Relaxed structures: Mg on CdSe(10-10)

The contact is strained to fit the semiconductor's face, in one or more orientations, and the learned potential PET-MAD chose the terminations. DFT then relaxed each cell, with the semiconductor's middle held.

A periodic cell with two interfaces (Cd24Mg49Se30), relaxed in r2SCAN:
103
Lattice="4.3461 7.0889 0 -4.3461 7.0889 0 2.0705 -3.2344 43.6016" pbc="T T T"
Se 0 0.879 0.627
Cd 0 3.544 0.627
Se 0 7.968 0.627
Cd 0 10.633 0.627
Se 0 4.424 3.136
Cd 0 7.088 3.136
Cd 4.346 7.089 3.136
Se 0 11.513 3.136
Cd 2.173 3.544 4.391
Se -2.173 7.968 4.391
Se 2.173 7.968 4.391
Cd 2.173 10.633 4.391
Cd -2.182 6.925 6.789
Se -2.135 4.264 6.94
Cd 2.166 7.082 6.852
Se 2.23 4.376 7.139
Se 0.058 0.606 8.138
Cd 0 3.224 8.054
Se -0.077 7.739 8.053
Cd 0.141 10.337 8.244
Mg 2.163 5.276 9.87
Cd -0.897 7.476 10.726
Se 0.07 11.474 10.664
Mg 0.162 0.818 10.763
Se 0.434 3.513 10.813
Se 1.919 7.54 10.931
Mg 2.764 2.925 12.115
Mg -0.529 4.202 13.229
Mg 0.9 12.033 13.174
Se 0.432 0.478 13.363
Mg 2.21 7.248 13.421
Mg -1.322 7.142 13.598
Se 1.953 4.664 14.124
Cd 0.431 9.341 14.182
Mg 0.359 0.205 16.12
Mg 4.034 4.243 16.236
Mg -1.609 5.248 16.172
Mg 2.331 9.313 16.231
Mg 0.9 3.261 16.267
Mg 1.439 6.376 16.308
Mg -1.003 8.307 16.457
Mg 2.209 4.546 18.836
Mg -3.367 5.574 18.84
Mg 1.534 1.522 18.902
Mg -0.92 3.566 18.851
Mg -0.295 6.558 18.9
Mg 2.872 7.585 18.855
Mg 0.408 9.613 18.877
Mg 1.541 6.302 21.449
Mg 0.331 0.208 21.471
Mg 0.924 3.266 21.458
Mg 4.042 4.263 21.462
Mg -1.556 5.268 21.461
Mg -0.937 8.329 21.491
Mg 2.173 9.339 21.478
Mg -0.853 3.538 24.045
Mg 2.843 7.595 24.039
Mg 0.995 -1.534 24.057
Mg 1.649 1.529 24.127
Mg 2.201 4.562 24.076
Mg -0.3 6.573 24.058
Mg 0.359 9.572 24.064
Mg 4.016 4.278 26.538
Mg 0.28 0.316 26.57
Mg 1.576 6.325 26.554
Mg -1.58 5.257 26.664
Mg 2.154 9.353 26.694
Mg 1.037 3.271 26.889
Mg -0.821 8.325 26.994
Se 4.256 5.927 28.719
Cd -0.039 5.952 29.015
Cd -0.784 3.212 29.194
Mg 0.504 10.338 29.262
Mg 1.433 1.049 29.384
Mg 2.346 7.651 29.476
Mg 1.748 4.735 31.33
Mg -2.111 4.772 31.412
Se 2.013 0.236 31.813
Se 4.154 3.673 31.78
Se 2.085 7.206 32.049
Mg -0.127 8.343 32.664
Se -0.158 3.801 32.829
Mg -0.118 1.201 32.903
Se -0.112 8.237 35.317
Se -0.087 1.019 35.49
Cd -0.092 3.685 35.465
Cd 4.237 3.67 35.914
Cd 2.113 0.308 36.714
Se -2.215 4.723 36.687
Se 2.009 4.741 36.691
Cd 2.036 7.419 36.695
Se 2.071 1.19 39.21
Cd -2.276 3.854 39.21
Cd 2.071 3.854 39.21
Se 2.071 8.278 39.21
Cd -0.103 0.31 40.465
Se -0.103 4.734 40.465
Se 4.244 4.734 40.465
Cd -0.103 7.399 40.465
Se -0.103 1.19 42.974
Se 4.244 1.19 42.974
Cd -0.103 3.854 42.974
Cd 4.244 3.854 42.974

A periodic cell with two interfaces (Cd39Mg65Se46), relaxed in r2SCAN:
150
Lattice="4.3461 7.0889 0 -8.6922 7.0889 0 4.3395 -1.5856 42.3526" pbc="T T T"
Se 0 0.879 0.627
Cd 0 3.544 0.627
Se -4.346 7.968 0.627
Se 0 7.968 0.627
Cd -4.346 10.633 0.627
Cd 0 10.633 0.627
Se -4.346 4.424 3.136
Se 0 4.424 3.136
Cd -4.346 7.088 3.136
Cd 0 7.089 3.136
Cd 4.346 7.089 3.136
Se -4.346 11.513 3.136
Cd -2.173 3.544 4.391
Cd 2.173 3.544 4.391
Se -6.519 7.968 4.391
Se -2.173 7.968 4.391
Se 2.173 7.968 4.391
Cd -2.173 10.633 4.391
Cd 2.057 6.97 6.804
Se 2.204 4.346 6.947
Se -2.162 4.446 6.877
Cd -6.455 7.067 6.92
Cd -2.221 7.126 6.901
Se -2.116 11.49 7.089
Se -0.093 0.749 7.983
Cd -0.007 3.386 8.042
Se -4.335 8.221 7.992
Se -0.018 7.983 8.073
Cd 0.146 10.683 8.381
Cd -4.387 10.95 8.627
Mg 4.032 6.667 10.247
Mg -0.04 6.692 10.252
Mg -1.79 11.738 10.355
Se -0.154 4.153 10.593
Mg -4.431 8.391 10.551
Cd -2.915 4.638 10.661
Se -6.562 7.08 10.954
Se -2.235 7.331 11.434
Cd 3.672 3.985 11.525
Se 1.934 7.854 11.486
Mg -0.625 2.495 12.581
Se -2.01 10.828 12.791
Mg -0.029 9.16 12.925
Mg 2.737 6.199 13.396
Mg -6.491 6.328 13.37
Cd 2.179 2.801 13.692
Se -2.548 3.794 13.666
Mg -2.21 6.311 13.747
Mg -3.963 11.106 14.469
Cd 0.278 0.817 14.809
Se -0.119 7.366 14.844
Se -4.433 6.75 14.917
Mg -2.546 3.725 16.338
Mg 2.163 7.559 16.325
Mg 2.811 1.3 16.385
Mg 2.41 4.364 16.387
Mg -1.021 12.07 16.789
Mg -0.665 8.967 17.006
Mg -0.355 5.64 17.222
Mg 4.877 6.293 17.241
Mg -3.129 7.2 17.197
Mg 0.063 2.454 17.273
Mg -3.461 10.302 17.384
Mg 1.773 9.137 19.033
Mg 2.56 2.769 19.146
Mg 2.159 5.962 19.09
Mg -2.937 5.215 19.251
Mg -5.665 6.653 19.348
Mg -0.998 10.478 19.741
Mg -0.67 7.279 19.833
Mg -0.215 3.997 19.94
Mg -3.425 8.705 19.895
Mg 0.187 0.834 19.98
Mg 4.911 4.787 20.004
Mg 1.879 7.602 21.748
Mg -2.833 3.647 21.811
Mg 2.294 4.376 21.77
Mg 2.725 1.145 21.942
Mg -3.21 6.838 22.029
Mg -1.271 12.117 22.236
Mg -0.487 5.63 22.541
Mg -0.074 2.411 22.647
Mg -0.914 8.829 22.576
Mg -3.662 10.244 22.604
Mg 4.643 6.37 22.676
Mg 1.997 6.051 24.377
Mg 2.457 2.765 24.468
Mg 1.584 9.218 24.525
Mg -3.074 5.29 24.57
Mg 2.769 -0.492 24.939
Mg -3.456 8.428 24.947
Mg -0.283 4.016 25.228
Mg -1.144 10.544 25.208
Mg 4.732 4.711 25.307
Mg -0.702 7.267 25.439
Mg 4.279 7.894 25.421
Cd 2.21 4.494 26.801
Se 2.56 1.342 27.209
Mg -2.48 3.737 27.253
Mg 1.798 7.704 27.473
Se -2.241 8.865 27.536
Cd -0.158 5.453 27.775
Cd 4.161 6.119 27.906
Mg 0.221 2.291 28.181
Mg 4.332 3.098 28.247
Se -4.385 5.049 28.582
Mg 6.626 6.549 28.995
Mg -2.333 6.658 28.981
Mg -0.203 9.466 29.101
Se 0.183 2.687 30.714
Mg 0.056 5.254 30.651
Mg 4.288 5.425 30.746
Se 4.355 2.846 30.794
Cd 1.893 9.051 31.076
Mg 0.089 11.889 31.185
Cd -1.722 9.354 31.594
Se -2.16 6.33 31.653
Se 6.637 6.329 31.712
Se 2.115 6.375 31.703
Mg 2.276 1.897 31.932
Se 2.123 9.871 33.965
Cd 2.142 5.482 34.201
Se -2.161 9.896 34.218
Se 2.146 2.813 34.301
Cd -2.137 5.397 34.281
Cd 6.489 5.436 34.371
Cd -0.132 2.006 35.424
Se -4.325 6.375 35.442
Cd 0.064 9.096 35.439
Cd 4.355 1.953 35.473
Se -0.009 6.403 35.46
Se 4.304 6.407 35.453
Se -0.007 2.838 37.961
Se 4.34 2.838 37.961
Cd -4.353 5.503 37.961
Cd -0.007 5.503 37.961
Cd 4.34 5.503 37.961
Se -0.007 9.927 37.961
Cd 2.166 1.959 39.216
Se -2.18 6.383 39.216
Se 2.166 6.383 39.216
Se 6.513 6.383 39.216
Cd -2.18 9.047 39.216
Cd 2.166 9.047 39.216
Se 2.166 2.838 41.725
Se 6.513 2.838 41.725
Cd -2.18 5.503 41.725
Cd 2.166 5.503 41.725
Cd 6.513 5.503 41.725
Se 2.166 9.927 41.725
